Relaxed structures: P63/mmc Sr(0001) on C2/c Nb2O5(100)

7 cells of Sr(0001) on 4 of Nb2O5(100), with [1-540] along [001]; the film is strained by −0.6% and −2.0% in the plane and +0.3% along its normal. The learned potential PET-MAD placed the film on the substrate, for up to three pairs of terminations. DFT then relaxed up to 6 Å on each side of the interface, with the rest of the substrate held and the rest of the film rigid, and the same atoms of each slab alone.

The interface (Nb48O120Sr28), relaxed in r2SCAN+rVV10:
196
Lattice="0 11.0894 0 -9.7361 -5.5447 0 0 0 43.2" pbc="T T F"
O -9.595 -0.423 6.728
O -4.726 -0.423 6.728
O -5.008 2.349 6.724
O -0.14 2.349 6.724
O -9.595 5.122 6.728
O -4.726 5.122 6.728
O -5.008 7.894 6.724
O -0.14 7.894 6.724
O -7.405 -3.42 7.51
Nb -8.659 -2.005 7.524
Nb -3.791 -2.005 7.524
O -7.199 -0.649 7.507
O -2.331 -0.649 7.507
Nb -5.954 0.767 7.526
Nb -1.086 0.767 7.526
O -7.405 2.125 7.51
O -2.537 2.125 7.51
Nb -8.659 3.539 7.524
Nb -3.791 3.539 7.524
O -7.199 4.896 7.507
O -2.331 4.896 7.507
Nb -5.954 6.312 7.526
Nb -1.086 6.312 7.526
O -2.537 7.67 7.51
O -9.223 -1.904 9.317
O -4.355 -1.904 9.317
O -5.383 0.87 9.316
O -0.515 0.87 9.316
O -9.223 3.641 9.317
O -4.355 3.641 9.317
O -5.383 6.415 9.316
O -0.515 6.415 9.316
O -7.022 -2.768 10.653
O -7.583 0.005 10.653
O -2.716 0.005 10.653
O -7.022 2.777 10.653
O -2.154 2.777 10.653
O -7.583 5.55 10.653
O -2.716 5.55 10.653
O -2.154 8.322 10.653
Nb -8.552 -1.452 11.054
Nb -3.684 -1.452 11.054
Nb -6.051 1.32 11.054
Nb -1.183 1.32 11.054
Nb -8.552 4.093 11.054
Nb -3.684 4.093 11.054
Nb -6.051 6.865 11.054
Nb -1.183 6.865 11.054
O -9.384 -3.345 11.86
O -5.22 -0.573 11.86
O -9.384 2.2 11.86
O -4.516 2.2 11.86
O -5.22 4.972 11.86
O -0.352 4.972 11.86
O -4.516 7.744 11.86
O -0.352 10.517 11.86
O -7.654 -1.63 12.951
O -6.95 1.142 12.951
O -2.082 1.142 12.951
O -7.654 3.915 12.951
O -2.786 3.915 12.951
O -6.95 6.687 12.951
O -2.082 6.687 12.951
O -2.786 9.459 12.951
Nb -8.477 -3.512 13.767
Nb -6.127 -0.739 13.767
Nb -8.477 2.033 13.767
Nb -3.609 2.033 13.767
Nb -6.127 4.805 13.767
Nb -1.259 4.805 13.767
Nb -3.609 7.578 13.767
Nb -1.259 10.35 13.767
O -9.46 -4.973 14.149
O -5.144 -2.201 14.149
O -9.46 0.571 14.149
O -4.592 0.571 14.149
O -5.144 3.344 14.149
O -0.276 3.344 14.149
O -4.592 6.116 14.149
O -0.276 8.888 14.149
O -7.788 -3.045 15.488
O -6.816 -0.272 15.488
O -1.948 -0.272 15.488
O -7.788 2.5 15.488
O -2.92 2.5 15.488
O -6.816 5.272 15.488
O -1.948 5.272 15.488
O -2.92 8.045 15.488
O -9.46 -1.116 16.828
O -4.592 -1.116 16.828
O -5.144 1.657 16.828
O -0.276 1.657 16.828
O -9.46 4.429 16.828
O -4.592 4.429 16.828
O -5.144 7.201 16.828
O -0.276 7.201 16.828
Nb -8.477 -2.578 17.21
Nb -6.127 0.195 17.21
Nb -1.259 0.195 17.21
Nb -8.477 2.967 17.21
Nb -3.609 2.967 17.21
Nb -6.127 5.74 17.21
Nb -1.259 5.739 17.21
Nb -3.609 8.512 17.21
O -6.95 -1.687 18.026
O -7.654 1.086 18.026
O -2.786 1.086 18.026
O -6.95 3.858 18.026
O -2.082 3.858 18.026
O -7.654 6.63 18.026
O -2.786 6.63 18.026
O -2.082 9.403 18.026
O -9.387 -2.727 19.121
O -5.234 0.041 19.136
O -0.346 0.041 19.126
O -9.383 2.829 19.128
O -4.529 2.797 19.115
O -5.222 5.594 19.135
O -0.344 5.57 19.103
O -4.527 8.354 19.132
Nb -8.532 -4.589 19.88
Nb -6.064 -1.81 19.9
Nb -8.537 0.948 19.858
Nb -3.68 0.969 19.928
Nb -6.078 3.716 19.873
Nb -1.193 3.732 19.905
Nb -3.67 6.504 19.917
Nb -1.202 9.286 19.911
O -2.692 -0.506 20.335
O -2.185 7.822 20.343
O -7.058 -3.276 20.378
O -7.574 -0.508 20.382
O -7.045 2.25 20.376
O -2.196 2.282 20.356
O -7.568 5.029 20.372
O -2.669 5.047 20.35
O -9.359 -4.139 21.631
O -9.435 1.384 21.577
O -5.235 4.142 21.611
O -5.338 -1.486 21.719
O -0.494 4.135 21.745
O -4.308 1.266 21.8
O -4.255 6.867 21.798
O -0.586 9.702 21.783
Nb -8.655 1.509 23.228
Nb -8.65 -4.034 23.321
O -7.343 2.93 23.336
Nb -6.005 4.281 23.267
Nb -6.028 -1.278 23.413
O -7.168 5.833 23.361
O -7.258 0.196 23.457
Nb -3.743 1.469 23.545
Nb -1.094 4.26 23.478
Nb -3.717 7.028 23.553
Nb -1.037 9.79 23.563
O -2.544 2.984 23.665
O -7.434 -2.56 23.894
O -2.376 0.132 24.05
O -2.353 5.702 24.026
O -2.444 8.466 24.045
O -9.595 0.073 24.347
O -9.653 2.805 24.303
O -4.982 2.856 24.336
O -9.551 5.61 24.276
O -4.96 -2.757 24.358
O -4.953 0.053 24.406
O -0.129 2.774 24.391
O -4.862 5.547 24.35
Sr -6.408 1.622 25.74
Sr -6.307 6.847 25.739
Sr -3.567 4.177 25.834
Sr -3.732 -1.319 25.924
Sr -1.129 7.098 25.899
Sr -8.554 -1.407 25.957
Sr -1.042 1.173 26.018
Sr -7.466 5.071 29.266
Sr -4.534 1.923 29.439
Sr -6.07 -2.002 29.469
Sr -3.299 6.003 29.483
Sr -8.761 1.143 29.577
Sr -0.488 2.845 29.613
Sr -1.812 9.851 29.613
Sr -9.69 -5.208 33.064
Sr -8.299 -1.248 33.064
Sr -4.127 -0.456 33.064
Sr -6.908 2.713 33.064
Sr -2.736 3.505 33.064
Sr -5.517 6.673 33.064
Sr -1.345 7.465 33.064
Sr -5.995 -2.015 36.523
Sr -8.777 1.153 36.523
Sr -4.604 1.945 36.523
Sr -0.431 2.738 36.523
Sr -7.386 5.114 36.523
Sr -3.213 5.906 36.523
Sr -1.822 9.866 36.523

The strained slab of P63/mmc Sr(0001) alone (Sr28), relaxed in r2SCAN+rVV10:
28
Lattice="0 11.0894 0 -9.7361 -5.5447 0 0 0 24" pbc="T T F"
Sr -8.397 -1.298 6.78
Sr -4.225 -0.506 6.78
Sr -0.052 0.286 6.78
Sr -7.006 2.662 6.78
Sr -2.834 3.454 6.78
Sr -5.616 6.623 6.78
Sr -1.443 7.415 6.78
Sr -6.099 -2.064 10.237
Sr -8.881 1.104 10.237
Sr -4.708 1.896 10.237
Sr -0.535 2.688 10.237
Sr -7.49 5.065 10.237
Sr -3.317 5.857 10.237
Sr -1.926 9.817 10.237
Sr -8.398 -1.318 13.761
Sr -4.226 -0.526 13.761
Sr -0.053 0.266 13.761
Sr -7.007 2.642 13.761
Sr -2.835 3.434 13.761
Sr -5.617 6.603 13.761
Sr -1.444 7.395 13.761
Sr -6.094 -2.086 17.22
Sr -8.876 1.083 17.22
Sr -4.703 1.875 17.22
Sr -0.531 2.667 17.22
Sr -7.485 5.043 17.22
Sr -3.312 5.835 17.22
Sr -1.921 9.796 17.22
